Relaxed structures from a DFT study of the etch step *W + *Cl → WCl(g) (the W is an adatom, and takes Cl from the terrace) on W(110) with 0.9 Cl per nm² on its terrace

They can include metastable forms and reference structures, such as a clean host or a free molecule. Learned potentials proposed many of the starting structures, and made any amorphous part.

A slab (1 Cl and 65 W atoms), relaxed in r2SCAN+rVV10 with the first 32 atoms held:
66
Lattice="10.9511 0 0 -3.6504 10.3248 0 0 0 22.5" pbc="T T F"
W 0.913 1.291 6
W 3.65 1.291 6
W 6.388 1.291 6
W 9.126 1.291 6
W 0 3.872 6
W 2.738 3.872 6
W 5.475 3.872 6
W 8.213 3.872 6
W -0.913 6.453 6
W 1.825 6.453 6
W 4.563 6.453 6
W 7.301 6.453 6
W -1.825 9.034 6
W 0.913 9.034 6
W 3.65 9.034 6
W 6.388 9.034 6
W 0 0 8.235
W 2.738 0 8.235
W 5.476 0 8.235
W 8.213 0 8.235
W -0.913 2.581 8.235
W 1.825 2.581 8.235
W 4.563 2.581 8.235
W 7.301 2.581 8.235
W -1.825 5.162 8.235
W 0.913 5.162 8.235
W 3.65 5.162 8.235
W 6.388 5.162 8.235
W -2.738 7.744 8.235
W 0 7.744 8.235
W 2.738 7.744 8.235
W 5.475 7.744 8.235
W 3.629 1.262 10.445
W 7.324 6.479 10.443
W 0.893 1.295 10.484
W 6.38 1.284 10.481
W 9.11 1.293 10.479
W -0.001 3.873 10.497
W 2.734 3.865 10.483
W 5.477 3.872 10.453
W 8.221 3.88 10.492
W -0.894 6.446 10.489
W 1.851 6.443 10.481
W 4.575 6.458 10.479
W -1.827 9.033 10.477
W 0.92 9.024 10.483
W 3.651 9.032 10.48
W 6.381 9.043 10.48
W -0.004 0.015 12.643
W 8.211 0.02 12.645
W 4.542 2.544 12.64
W 1.849 2.553 12.646
W 6.407 5.192 12.639
W -2.729 7.745 12.614
W 2.741 7.717 12.645
W 0.005 7.755 12.633
W 5.46 7.767 12.645
W -0.912 10.319 12.616
W 1.854 10.298 12.65
W 7.243 2.594 12.739
W 10.026 2.554 12.688
W 0.963 5.16 12.689
W 9.106 5.207 12.667
W 3.688 5.122 12.754
W 5.473 3.873 14.476
Cl -0.544 4.263 14.572

A slab (1 Cl and 65 W atoms), relaxed in r2SCAN+rVV10 with the first 32 atoms held:
66
Lattice="10.9511 0 0 -3.6504 10.3248 0 0 0 22.5" pbc="T T F"
W 0.913 1.291 6
W 3.65 1.291 6
W 6.388 1.291 6
W 9.126 1.291 6
W 0 3.872 6
W 2.738 3.872 6
W 5.475 3.872 6
W 8.213 3.872 6
W -0.913 6.453 6
W 1.825 6.453 6
W 4.563 6.453 6
W 7.301 6.453 6
W -1.825 9.034 6
W 0.913 9.034 6
W 3.65 9.034 6
W 6.388 9.034 6
W 0 0 8.235
W 2.738 0 8.235
W 5.476 0 8.235
W 8.213 0 8.235
W -0.913 2.581 8.235
W 1.825 2.581 8.235
W 4.563 2.581 8.235
W 7.301 2.581 8.235
W -1.825 5.162 8.235
W 0.913 5.162 8.235
W 3.65 5.162 8.235
W 6.388 5.162 8.235
W -2.738 7.744 8.235
W 0 7.744 8.235
W 2.738 7.744 8.235
W 5.475 7.744 8.235
W 7.322 6.482 10.449
W 0.904 1.292 10.477
W 3.633 1.255 10.456
W 6.39 1.289 10.473
W 9.112 1.301 10.486
W 0.001 3.87 10.477
W 2.735 3.861 10.475
W 5.475 3.872 10.46
W 8.216 3.881 10.482
W -0.901 6.44 10.472
W 1.836 6.443 10.488
W 4.57 6.458 10.479
W -1.82 9.031 10.495
W 0.917 9.025 10.496
W 3.649 9.037 10.481
W 6.382 9.046 10.473
W 2.681 0.039 12.646
W 1.808 2.599 12.646
W 4.546 2.559 12.63
W 10.022 2.577 12.644
W -1.792 5.155 12.645
W 0.937 5.177 12.645
W 6.421 5.19 12.64
W 2.79 7.684 12.648
W 8.204 7.738 12.608
W 5.459 7.763 12.65
W 7.297 10.32 12.638
W 8.198 0.009 12.65
W 7.26 2.603 12.748
W 0.017 7.71 12.681
W 1.877 10.297 12.675
W 3.698 5.124 12.766
W 5.472 3.877 14.472
Cl 0.334 9.437 14.557

A slab (1 Cl and 65 W atoms), relaxed in r2SCAN+rVV10 with the first 32 atoms held:
66
Lattice="10.9511 0 0 -3.6504 10.3248 0 0 0 22.5" pbc="T T F"
W 0.913 1.291 6
W 3.65 1.291 6
W 6.388 1.291 6
W 9.126 1.291 6
W 0 3.872 6
W 2.738 3.872 6
W 5.475 3.872 6
W 8.213 3.872 6
W -0.913 6.453 6
W 1.825 6.453 6
W 4.563 6.453 6
W 7.301 6.453 6
W -1.825 9.034 6
W 0.913 9.034 6
W 3.65 9.034 6
W 6.388 9.034 6
W 0 0 8.235
W 2.738 0 8.235
W 5.476 0 8.235
W 8.213 0 8.235
W -0.913 2.581 8.235
W 1.825 2.581 8.235
W 4.563 2.581 8.235
W 7.301 2.581 8.235
W -1.825 5.162 8.235
W 0.913 5.162 8.235
W 3.65 5.162 8.235
W 6.388 5.162 8.235
W -2.738 7.744 8.235
W 0 7.744 8.235
W 2.738 7.744 8.235
W 5.475 7.744 8.235
W 2.716 3.842 10.441
W 6.409 9.064 10.441
W 0.91 1.292 10.481
W 3.655 1.28 10.479
W 6.377 1.288 10.471
W 9.114 1.306 10.492
W -0.018 3.877 10.492
W 5.47 3.861 10.481
W 8.199 3.882 10.503
W 1.822 6.444 10.482
W -0.913 6.464 10.471
W 4.564 6.453 10.46
W 7.309 6.462 10.481
W -1.814 9.034 10.479
W 0.928 9.023 10.49
W 3.658 9.04 10.482
W 8.193 0.011 12.636
W 1.825 2.591 12.613
W 4.596 2.573 12.645
W 3.616 5.132 12.647
W 0.895 5.178 12.636
W -2.719 7.715 12.645
W 0.012 7.738 12.645
W 5.493 7.787 12.647
W -0.91 10.323 12.635
W 1.835 10.315 12.645
W 7.291 10.322 12.614
W -0.86 2.544 12.674
W 7.264 2.61 12.686
W 9.087 5.188 12.686
W 6.294 5.229 12.758
W 2.772 7.719 12.761
W 4.535 6.473 14.483
Cl 8.79 3.464 14.572

A molecule (1 Cl and 1 W atoms, net moment 5 μB), relaxed in r2SCAN+rVV10:
2
pbc="F F F"
W -0.899 0.568 -0.383
Cl 0.899 -0.568 0.383

A slab (1 Cl and 65 W atoms), relaxed in r2SCAN+rVV10 with the first 32 atoms held:
66
Lattice="10.9511 0 0 -3.6504 10.3248 0 0 0 22.5" pbc="T T F"
W 0.913 1.291 6
W 3.65 1.291 6
W 6.388 1.291 6
W 9.126 1.291 6
W 0 3.872 6
W 2.738 3.872 6
W 5.475 3.872 6
W 8.213 3.872 6
W -0.913 6.453 6
W 1.825 6.453 6
W 4.563 6.453 6
W 7.301 6.453 6
W -1.825 9.034 6
W 0.913 9.034 6
W 3.65 9.034 6
W 6.388 9.034 6
W 0 0 8.235
W 2.738 0 8.235
W 5.476 0 8.235
W 8.213 0 8.235
W -0.913 2.581 8.235
W 1.825 2.581 8.235
W 4.563 2.581 8.235
W 7.301 2.581 8.235
W -1.825 5.162 8.235
W 0.913 5.162 8.235
W 3.65 5.162 8.235
W 6.388 5.162 8.235
W -2.738 7.744 8.235
W 0 7.744 8.235
W 2.738 7.744 8.235
W 5.475 7.744 8.235
W 2.718 3.844 10.448
W 6.408 9.062 10.448
W 0.913 1.291 10.481
W 3.657 1.279 10.479
W 6.388 1.291 10.479
W 9.119 1.302 10.479
W -0.013 3.875 10.479
W 5.468 3.866 10.48
W 8.198 3.883 10.488
W 1.822 6.444 10.48
W -0.913 6.453 10.479
W 4.563 6.453 10.464
W 7.304 6.462 10.48
W -1.812 9.031 10.479
W 0.928 9.023 10.488
W 3.658 9.04 10.48
W 0.001 0.002 12.614
W 8.193 0.029 12.648
W 1.824 2.579 12.615
W 4.583 2.553 12.647
W 7.295 2.601 12.649
W 10.031 2.586 12.641
W 3.61 5.105 12.629
W 0.879 5.172 12.647
W 9.105 5.161 12.649
W -2.704 7.734 12.647
W 0.021 7.745 12.649
W 5.516 7.801 12.629
W -0.906 10.32 12.641
W 1.831 10.305 12.649
W 6.333 5.201 12.757
W 2.793 7.705 12.757
W 4.563 6.454 14.509
Cl 4.566 6.457 16.788

A slab (1 Cl and 65 W atoms), relaxed in r2SCAN+rVV10 with the first 32 atoms held:
66
Lattice="10.9511 0 0 -3.6504 10.3248 0 0 0 22.5" pbc="T T F"
W 0.913 1.291 6
W 3.65 1.291 6
W 6.388 1.291 6
W 9.126 1.291 6
W 0 3.872 6
W 2.738 3.872 6
W 5.475 3.872 6
W 8.213 3.872 6
W -0.913 6.453 6
W 1.825 6.453 6
W 4.563 6.453 6
W 7.301 6.453 6
W -1.825 9.034 6
W 0.913 9.034 6
W 3.65 9.034 6
W 6.388 9.034 6
W 0 0 8.235
W 2.738 0 8.235
W 5.476 0 8.235
W 8.213 0 8.235
W -0.913 2.581 8.235
W 1.825 2.581 8.235
W 4.563 2.581 8.235
W 7.301 2.581 8.235
W -1.825 5.162 8.235
W 0.913 5.162 8.235
W 3.65 5.162 8.235
W 6.388 5.162 8.235
W -2.738 7.744 8.235
W 0 7.744 8.235
W 2.738 7.744 8.235
W 5.475 7.744 8.235
W -0.012 3.845 10.443
W 3.671 9.055 10.443
W 0.918 1.282 10.475
W 3.647 1.292 10.478
W 6.381 1.298 10.482
W 9.126 1.291 10.482
W 2.731 3.868 10.481
W 5.465 3.879 10.485
W 8.204 3.876 10.482
W -0.911 6.446 10.484
W 1.818 6.458 10.467
W 4.564 6.461 10.481
W 7.299 6.456 10.478
W -1.81 9.024 10.488
W 0.92 9.035 10.484
W 6.398 9.032 10.475
W 2.734 0.015 12.636
W 5.467 0.03 12.633
W -0.906 2.584 12.612
W 7.299 2.583 12.647
W 0.901 5.14 12.643
W 9.095 5.161 12.632
W 8.198 7.742 12.636
W 2.756 7.763 12.643
W -3.648 10.323 12.634
W 4.563 10.318 12.612
W 1.85 2.574 12.65
W 4.566 2.603 12.652
W 3.645 5.166 12.738
W 6.369 5.153 12.652
W 5.491 7.722 12.651
W 0 7.744 12.826
W 1.708 6.538 14.497
Cl -0.125 7.834 15.41

A slab (1 Cl and 65 W atoms), relaxed in r2SCAN+rVV10 with the first 32 atoms held:
66
Lattice="10.9511 0 0 -3.6504 10.3248 0 0 0 22.5" pbc="T T F"
W 0.913 1.291 6
W 3.65 1.291 6
W 6.388 1.291 6
W 9.126 1.291 6
W 0 3.872 6
W 2.738 3.872 6
W 5.475 3.872 6
W 8.213 3.872 6
W -0.913 6.453 6
W 1.825 6.453 6
W 4.563 6.453 6
W 7.301 6.453 6
W -1.825 9.034 6
W 0.913 9.034 6
W 3.65 9.034 6
W 6.388 9.034 6
W 0 0 8.235
W 2.738 0 8.235
W 5.476 0 8.235
W 8.213 0 8.235
W -0.913 2.581 8.235
W 1.825 2.581 8.235
W 4.563 2.581 8.235
W 7.301 2.581 8.235
W -1.825 5.162 8.235
W 0.913 5.162 8.235
W 3.65 5.162 8.235
W 6.388 5.162 8.235
W -2.738 7.744 8.235
W 0 7.744 8.235
W 2.738 7.744 8.235
W 5.475 7.744 8.235
W 2.717 3.851 10.443
W 6.401 9.061 10.443
W 0.913 1.291 10.483
W 3.657 1.283 10.482
W 6.391 1.29 10.478
W 9.121 1.3 10.475
W -0.01 3.874 10.475
W 5.468 3.871 10.485
W 8.198 3.883 10.488
W 1.824 6.445 10.481
W 4.569 6.448 10.467
W -0.911 6.45 10.479
W 7.298 6.46 10.485
W -1.816 9.03 10.483
W 0.924 9.026 10.486
W 3.657 9.038 10.481
W 1.824 2.588 12.612
W 4.571 2.552 12.633
W 7.304 2.567 12.636
W 10.035 2.584 12.635
W 3.631 5.142 12.642
W -1.811 5.164 12.636
W -2.708 7.745 12.633
W 5.487 7.768 12.642
W -0.911 10.323 12.647
W 7.294 10.322 12.612
W 8.187 0.008 12.651
W 0.896 5.184 12.651
W 2.745 7.737 12.741
W 0.019 7.753 12.652
W 1.822 10.302 12.652
W 6.387 5.163 12.824
W 4.678 6.371 14.496
Cl 6.508 5.078 15.415
